Relaxed surfaces of ScTiO (P4/nmm)

Miller indices refer to the conventional cell with roughly a = 3.2 Å, c = 8.0 Å. A slab's termination, or an adsorbate's site, needn't be the most stable one. Unless it was free, the lattice is the bulk crystal's, which may come from another functional.

A (001) slab (8 O, 8 Sc and 8 Ti atoms), relaxed in RPBE:
24
Lattice="4.5328 0 0 0 4.5642 0 0 0 28.9065" pbc="T T F"
O 1.133 0 7.448
O 3.4 2.282 7.448
Sc 3.4 0 7.705
Sc 1.133 2.282 7.705
Ti 1.133 0 9.674
Ti 3.4 2.282 9.674
Ti 3.4 0 11.195
Ti 1.133 2.282 11.195
Sc 1.133 0 13.254
Sc 3.4 2.282 13.254
O 3.4 0 13.42
O 1.133 2.282 13.42
O 1.133 0 15.487
O 3.4 2.282 15.487
Sc 3.4 0 15.653
Sc 1.133 2.282 15.653
Ti 1.133 0 17.712
Ti 3.4 2.282 17.712
Ti 3.4 0 19.233
Ti 1.133 2.282 19.233
Sc 1.133 0 21.202
Sc 3.4 2.282 21.202
O 3.4 0 21.459
O 1.133 2.282 21.459

A (001) slab with H added as an adsorbate (1 H, 16 O, 16 Sc and 16 Ti atoms, net moment 0.1 μB), relaxed in RPBE with the first 24 atoms held:
49
Lattice="4.5328 4.5642 0 -4.5328 4.5642 0 0 0 28.9065" pbc="T T F"
O -1.133 2.282 6.198
O -3.4 4.564 6.198
O 1.133 4.564 6.198
O -1.133 6.846 6.198
Sc 1.133 2.282 6.455
Sc -1.133 4.564 6.455
Sc 3.4 4.564 6.455
Sc 1.133 6.846 6.455
Ti -1.133 2.282 8.424
Ti -3.4 4.564 8.424
Ti 1.133 4.564 8.424
Ti -1.133 6.846 8.424
Ti 1.133 2.282 9.945
Ti -1.133 4.564 9.945
Ti 3.4 4.564 9.945
Ti 1.133 6.846 9.945
Sc -1.133 2.282 12.004
Sc -3.4 4.564 12.004
Sc 1.133 4.564 12.004
Sc -1.133 6.846 12.004
O 1.133 2.282 12.17
O -1.133 4.564 12.17
O 3.4 4.564 12.17
O 1.133 6.846 12.17
O -3.4 4.564 14.243
O 1.133 4.564 14.243
O -1.133 6.846 14.182
O -1.133 2.282 14.284
Sc 1.106 2.282 14.407
Sc -1.133 4.535 14.403
Sc 3.4 4.593 14.41
Sc 1.16 6.847 14.407
Ti -1.133 6.843 16.3
Ti -3.395 4.564 16.505
Ti 1.128 4.564 16.505
Ti -1.133 2.288 16.612
Ti 1.318 2.283 18.016
Ti 3.4 4.384 18.011
Ti -1.133 4.75 18.019
Ti 0.948 6.847 18.016
Sc -1.133 2.283 19.887
Sc -3.4 4.565 20.004
Sc 1.133 4.565 20.004
O 1.088 2.284 20.159
O -1.133 4.512 20.161
O 3.4 4.616 20.16
O 1.178 6.848 20.159
Sc -1.133 6.85 20.382
H -1.133 6.832 22.269

A (001) slab with H added as an adsorbate (1 H, 16 O, 16 Sc and 16 Ti atoms), relaxed in RPBE with the first 24 atoms held:
49
Lattice="4.5328 4.5642 0 -4.5328 4.5642 0 0 0 28.9065" pbc="T T F"
O -1.133 2.282 6.198
O -3.4 4.564 6.198
O 1.133 4.564 6.198
O -1.133 6.846 6.198
Sc 1.133 2.282 6.455
Sc -1.133 4.564 6.455
Sc 3.4 4.564 6.455
Sc 1.133 6.846 6.455
Ti -1.133 2.282 8.424
Ti -3.4 4.564 8.424
Ti 1.133 4.564 8.424
Ti -1.133 6.846 8.424
Ti 1.133 2.282 9.945
Ti -1.133 4.564 9.945
Ti 3.4 4.564 9.945
Ti 1.133 6.846 9.945
Sc -1.133 2.282 12.004
Sc -3.4 4.564 12.004
Sc 1.133 4.564 12.004
Sc -1.133 6.846 12.004
O 1.133 2.282 12.17
O -1.133 4.564 12.17
O 3.4 4.564 12.17
O 1.133 6.846 12.17
O -1.128 2.262 14.23
O -3.404 4.584 14.23
O 1.138 4.582 14.255
O -1.137 6.828 14.255
Sc 1.138 2.284 14.416
Sc -1.133 4.572 14.406
Sc 3.396 4.561 14.416
Sc 1.133 6.837 14.405
Ti -1.13 2.464 16.423
Ti -3.403 4.382 16.423
Ti 1.113 4.441 16.502
Ti -1.113 6.969 16.501
Ti 1.102 2.076 17.971
Ti -1.202 4.689 18.008
Ti 3.432 4.769 17.97
Ti 1.201 6.721 18.009
Sc 1.128 4.559 19.895
Sc -1.125 6.85 19.896
O 1.216 2.413 20.033
O 3.319 4.432 20.033
Sc -1.066 2.217 20.236
O -1.163 4.523 20.212
Sc -3.471 4.635 20.236
O 1.163 6.886 20.213
H -0.003 1.144 21.739

A (001) slab with S added as an adsorbate (16 O, 1 S, 16 Sc and 16 Ti atoms), relaxed in RPBE with the first 24 atoms held:
49
Lattice="4.5328 4.5642 0 -4.5328 4.5642 0 0 0 28.9065" pbc="T T F"
O -1.133 2.282 6.198
O -3.4 4.564 6.198
O 1.133 4.564 6.198
O -1.133 6.846 6.198
Sc 1.133 2.282 6.455
Sc -1.133 4.564 6.455
Sc 3.4 4.564 6.455
Sc 1.133 6.846 6.455
Ti -1.133 2.282 8.424
Ti -3.4 4.564 8.424
Ti 1.133 4.564 8.424
Ti -1.133 6.846 8.424
Ti 1.133 2.282 9.945
Ti -1.133 4.564 9.945
Ti 3.4 4.564 9.945
Ti 1.133 6.846 9.945
Sc -1.133 2.282 12.004
Sc -3.4 4.564 12.004
Sc 1.133 4.564 12.004
Sc -1.133 6.846 12.004
O 1.133 2.282 12.17
O -1.133 4.564 12.17
O 3.4 4.564 12.17
O 1.133 6.846 12.17
O -3.406 4.545 14.222
O -1.126 6.866 14.222
O -1.14 2.294 14.258
O 1.14 4.553 14.258
Sc 1.129 2.296 14.397
Sc -1.129 4.551 14.397
Sc 3.392 4.574 14.423
Sc 1.14 6.837 14.423
Ti -3.385 4.733 16.396
Ti -1.147 6.678 16.396
Ti -1.087 2.214 16.532
Ti 1.087 4.632 16.532
Ti 3.449 4.395 17.942
Ti 1.085 7.016 17.942
Ti 1.235 2.338 18.047
Ti -1.234 4.508 18.047
Sc -1.139 2.272 19.927
Sc 1.137 4.571 19.922
O 3.318 4.698 19.939
O 1.214 6.711 19.938
O 1.168 2.247 20.215
O -1.166 4.601 20.215
Sc -3.461 4.535 20.447
Sc -1.064 6.884 20.449
S 0.007 7.992 22.368

A (001) slab with S added as an adsorbate (16 O, 1 S, 16 Sc and 16 Ti atoms, net moment 0.2 μB), relaxed in RPBE with the first 24 atoms held:
49
Lattice="4.5328 4.5642 0 -4.5328 4.5642 0 0 0 28.9065" pbc="T T F"
O -1.133 2.282 6.198
O -3.4 4.564 6.198
O 1.133 4.564 6.198
O -1.133 6.846 6.198
Sc 1.133 2.282 6.455
Sc -1.133 4.564 6.455
Sc 3.4 4.564 6.455
Sc 1.133 6.846 6.455
Ti -1.133 2.282 8.424
Ti -3.4 4.564 8.424
Ti 1.133 4.564 8.424
Ti -1.133 6.846 8.424
Ti 1.133 2.282 9.945
Ti -1.133 4.564 9.945
Ti 3.4 4.564 9.945
Ti 1.133 6.846 9.945
Sc -1.133 2.282 12.004
Sc -3.4 4.564 12.004
Sc 1.133 4.564 12.004
Sc -1.133 6.846 12.004
O 1.133 2.282 12.17
O -1.133 4.564 12.17
O 3.4 4.564 12.17
O 1.133 6.846 12.17
O -1.138 2.3 14.22
O -3.399 4.548 14.222
O 1.122 4.548 14.255
O -1.118 6.859 14.255
Sc 1.131 2.295 14.405
Sc 3.401 4.549 14.392
Sc -1.129 4.576 14.423
Sc 1.128 6.832 14.425
Ti -1.168 2.126 16.406
Ti -3.368 4.737 16.42
Ti 1.2 4.601 16.537
Ti -1.204 6.768 16.517
Ti 0.848 2.378 17.994
Ti 1.253 6.944 17.988
Ti 3.668 4.35 18.107
Ti -1.243 4.529 18.117
Sc 1.403 4.27 19.937
O 1.382 6.253 19.886
O 3.483 4.346 20.203
O -1.236 4.907 20.249
Sc -3.492 5.082 20.432
Sc -1.485 2.774 20.535
Sc -0.447 6.898 20.46
O 0.586 2.47 20.608
S -3.339 3.376 22.259

A (001) slab (16 O, 16 Sc and 16 Ti atoms), relaxed in RPBE with the first 24 atoms held:
48
Lattice="4.5328 4.5642 0 -4.5328 4.5642 0 0 0 28.9065" pbc="T T F"
O -1.133 2.282 6.198
O -3.4 4.564 6.198
O 1.133 4.564 6.198
O -1.133 6.846 6.198
Sc 1.133 2.282 6.455
Sc -1.133 4.564 6.455
Sc 3.4 4.564 6.455
Sc 1.133 6.846 6.455
Ti -1.133 2.282 8.424
Ti -3.4 4.564 8.424
Ti 1.133 4.564 8.424
Ti -1.133 6.846 8.424
Ti 1.133 2.282 9.945
Ti -1.133 4.564 9.945
Ti 3.4 4.564 9.945
Ti 1.133 6.846 9.945
Sc -1.133 2.282 12.004
Sc -3.4 4.564 12.004
Sc 1.133 4.564 12.004
Sc -1.133 6.846 12.004
O 1.133 2.282 12.17
O -1.133 4.564 12.17
O 3.4 4.564 12.17
O 1.133 6.846 12.17
O -1.132 2.296 14.242
O -3.4 4.547 14.242
O 1.132 4.547 14.242
O -1.132 6.861 14.242
Sc 1.134 2.287 14.41
Sc -1.134 4.558 14.41
Sc 3.399 4.558 14.41
Sc 1.134 6.85 14.41
Ti -1.13 2.125 16.46
Ti -3.403 4.718 16.46
Ti 1.13 4.718 16.46
Ti -1.13 6.689 16.459
Ti 1.136 2.462 17.968
Ti -1.137 4.382 17.968
Ti 3.396 4.384 17.97
Ti 1.137 7.024 17.97
Sc -1.13 2.276 19.931
Sc -3.397 4.565 19.931
Sc 1.134 4.563 19.933
Sc -1.132 6.838 19.93
O 1.137 2.254 20.189
O -1.133 4.586 20.19
O 3.401 4.59 20.186
O 1.135 6.814 20.185

A (001) slab with H added as an adsorbate (1 H, 16 O, 16 Sc and 16 Ti atoms), relaxed in RPBE with the first 24 atoms held:
49
Lattice="4.5328 4.5642 0 -4.5328 4.5642 0 0 0 28.9065" pbc="T T F"
O -1.133 2.282 6.198
O -3.4 4.564 6.198
O 1.133 4.564 6.198
O -1.133 6.846 6.198
Sc 1.133 2.282 6.455
Sc -1.133 4.564 6.455
Sc 3.4 4.564 6.455
Sc 1.133 6.846 6.455
Ti -1.133 2.282 8.424
Ti -3.4 4.564 8.424
Ti 1.133 4.564 8.424
Ti -1.133 6.846 8.424
Ti 1.133 2.282 9.945
Ti -1.133 4.564 9.945
Ti 3.4 4.564 9.945
Ti 1.133 6.846 9.945
Sc -1.133 2.282 12.004
Sc -3.4 4.564 12.004
Sc 1.133 4.564 12.004
Sc -1.133 6.846 12.004
O 1.133 2.282 12.17
O -1.133 4.564 12.17
O 3.4 4.564 12.17
O 1.133 6.846 12.17
O -1.137 2.301 14.242
O -3.4 4.547 14.225
O -1.13 6.865 14.242
O 1.133 4.546 14.255
Sc 1.133 2.293 14.412
Sc -1.128 4.561 14.411
Sc 3.394 4.561 14.411
Sc 1.133 6.843 14.414
Ti -3.401 4.733 16.407
Ti -1.139 2.126 16.469
Ti 1.133 4.702 16.505
Ti -1.126 6.69 16.468
Ti 1.134 2.41 17.98
Ti -1.195 4.399 17.991
Ti 3.46 4.398 17.992
Ti 1.134 7.049 17.989
Sc 1.133 4.557 19.915
Sc -1.148 2.282 19.999
Sc -1.119 6.844 19.998
O -1.126 4.606 20.14
O 3.393 4.606 20.142
O 1.133 6.756 20.096
O 1.133 2.268 20.182
Sc -3.401 4.607 20.304
H -3.392 4.299 22.17
